Relaxed structures: I41md TaP(001) on P63/mmc Ru(0001)

5 cells of TaP(001) on 9 of Ru(0001), with [1-10] along [1-100]; the film is strained by +3.5% and −0.4% in the plane and −1.1% along its normal. The learned potential PET-MAD placed the film on the substrate, for up to three pairs of terminations. DFT then relaxed up to 6 Å on each side of the interface, with the rest of the substrate held and the rest of the film rigid, and the same atoms of each slab alone.

The interface (25 P, 54 Ru and 25 Ta atoms), relaxed in r2SCAN+rVV10:
104
Lattice="0 4.6751 0 -12.1462 -2.3375 0 0 0 38.4" pbc="T T F"
Ru -9.446 -0.78 6.771
Ru -6.747 -0.78 6.771
Ru -10.796 1.557 6.771
Ru -8.097 1.557 6.771
Ru -5.397 1.557 6.771
Ru -2.698 1.557 6.771
Ru 0.001 1.557 6.771
Ru -4.048 3.895 6.771
Ru -1.349 3.895 6.771
Ru -10.796 -1.558 8.823
Ru -8.097 -1.558 8.823
Ru -9.447 0.779 8.823
Ru -6.748 0.779 8.823
Ru -4.049 0.78 8.823
Ru -1.349 0.779 8.823
Ru -5.398 3.117 8.823
Ru -2.699 3.117 8.823
Ru 0 3.117 8.823
Ru -9.448 -0.78 10.975
Ru -6.749 -0.78 10.975
Ru -10.797 1.557 10.975
Ru -8.098 1.557 10.975
Ru -5.399 1.557 10.975
Ru -2.7 1.557 10.975
Ru -0.001 1.557 10.975
Ru -4.049 3.895 10.975
Ru -1.35 3.895 10.975
Ru -10.794 -1.562 13.123
Ru -8.106 -1.559 13.122
Ru -12.136 0.774 13.122
Ru -9.456 0.776 13.117
Ru -6.74 0.777 13.129
Ru -4.05 0.775 13.126
Ru -1.353 0.776 13.127
Ru -5.387 3.111 13.121
Ru -2.711 3.114 13.119
Ru -12.139 -0.798 15.232
Ru -9.447 -0.789 15.236
Ru -6.738 -0.799 15.213
Ru -8.097 1.535 15.213
Ru -5.393 1.548 15.245
Ru -2.7 1.542 15.237
Ru -10.801 1.557 15.247
Ru -1.346 3.875 15.205
Ru -4.044 -0.777 15.257
Ru -9.455 0.749 17.319
Ru -6.837 0.734 17.344
Ru -1.341 0.755 17.32
Ru -8.029 3.094 17.308
Ru -2.654 3.111 17.324
Ru -0.057 3.094 17.342
Ru -10.767 -1.559 17.367
Ru -4.059 0.772 17.372
Ru -5.395 3.116 17.351
Ta -3.827 -0.562 19.605
Ta -8.723 -0.471 19.59
Ta -11.144 1.797 19.595
Ta -6.261 1.886 19.596
Ta -1.442 1.912 19.615
P -11.146 -0.531 20.506
P -6.278 -0.462 20.503
P -3.856 1.789 20.521
P -8.698 1.859 20.506
P -1.408 4.236 20.52
Ta -9.931 -1.672 22.41
Ta -7.488 0.69 22.409
Ta -2.637 0.673 22.423
Ta -5.071 3.01 22.411
Ta -0.202 3.015 22.416
P -9.92 0.668 23.327
P -5.065 0.673 23.333
P -0.205 0.676 23.335
P -7.498 3.022 23.328
P -2.636 3.011 23.331
Ta -11.139 -0.494 25.207
Ta -6.28 -0.493 25.207
Ta -8.709 1.844 25.207
Ta -3.851 1.844 25.207
Ta -1.421 4.182 25.207
P -8.708 -0.494 26.13
P -3.849 -0.494 26.13
P -11.137 1.844 26.13
P -6.278 1.844 26.13
P -1.42 1.844 26.13
Ta -9.922 0.674 27.993
Ta -5.064 0.674 27.993
Ta -0.205 0.674 27.993
Ta -7.493 3.011 27.993
Ta -2.635 3.011 27.993
P -9.921 -1.664 28.938
P -7.492 0.674 28.938
P -2.633 0.674 28.938
P -5.062 3.011 28.938
P -0.204 3.011 28.938
Ta -8.703 -0.496 30.868
Ta -3.844 -0.496 30.868
Ta -11.132 1.842 30.868
Ta -6.273 1.842 30.868
Ta -1.415 1.842 30.868
P -11.136 -0.496 31.752
P -6.277 -0.496 31.752
P -8.706 1.842 31.752
P -3.848 1.842 31.752
P -1.419 4.179 31.752

The strained slab of I41md TaP(001) alone (25 P and 25 Ta atoms), relaxed in r2SCAN+rVV10:
50
Lattice="0 4.6751 0 -12.1462 -2.3375 0 0 0 25.6" pbc="T T F"
Ta -8.692 -0.535 6.719
Ta -3.834 -0.535 6.718
Ta -11.123 1.802 6.718
Ta -6.264 1.802 6.719
Ta -1.405 1.802 6.719
P -11.121 -0.535 7.487
P -6.263 -0.535 7.487
P -8.693 1.802 7.487
P -3.834 1.802 7.487
P -1.405 4.14 7.487
Ta -9.907 -1.704 9.386
Ta -7.478 0.633 9.386
Ta -2.62 0.633 9.386
Ta -5.049 2.971 9.386
Ta -0.19 2.971 9.386
P -9.907 0.633 10.321
P -5.049 0.633 10.321
P -0.19 0.633 10.321
P -7.478 2.971 10.321
P -2.62 2.971 10.321
Ta -11.122 -0.536 12.195
Ta -6.263 -0.536 12.195
Ta -8.693 1.802 12.195
Ta -3.834 1.802 12.195
Ta -1.405 4.139 12.195
P -8.691 -0.536 13.119
P -3.833 -0.536 13.119
P -11.12 1.802 13.119
P -6.262 1.802 13.119
P -1.403 1.802 13.119
Ta -9.906 0.632 14.982
Ta -5.047 0.632 14.982
Ta -0.189 0.632 14.982
Ta -7.476 2.969 14.982
Ta -2.618 2.969 14.982
P -9.904 -1.706 15.927
P -7.475 0.632 15.927
P -2.616 0.632 15.927
P -5.046 2.969 15.927
P -0.187 2.969 15.927
Ta -8.686 -0.538 17.856
Ta -3.828 -0.538 17.856
Ta -11.115 1.8 17.856
Ta -6.257 1.8 17.856
Ta -1.398 1.8 17.856
P -11.119 -0.538 18.741
P -6.261 -0.538 18.741
P -8.69 1.8 18.741
P -3.831 1.8 18.741
P -1.402 4.137 18.741
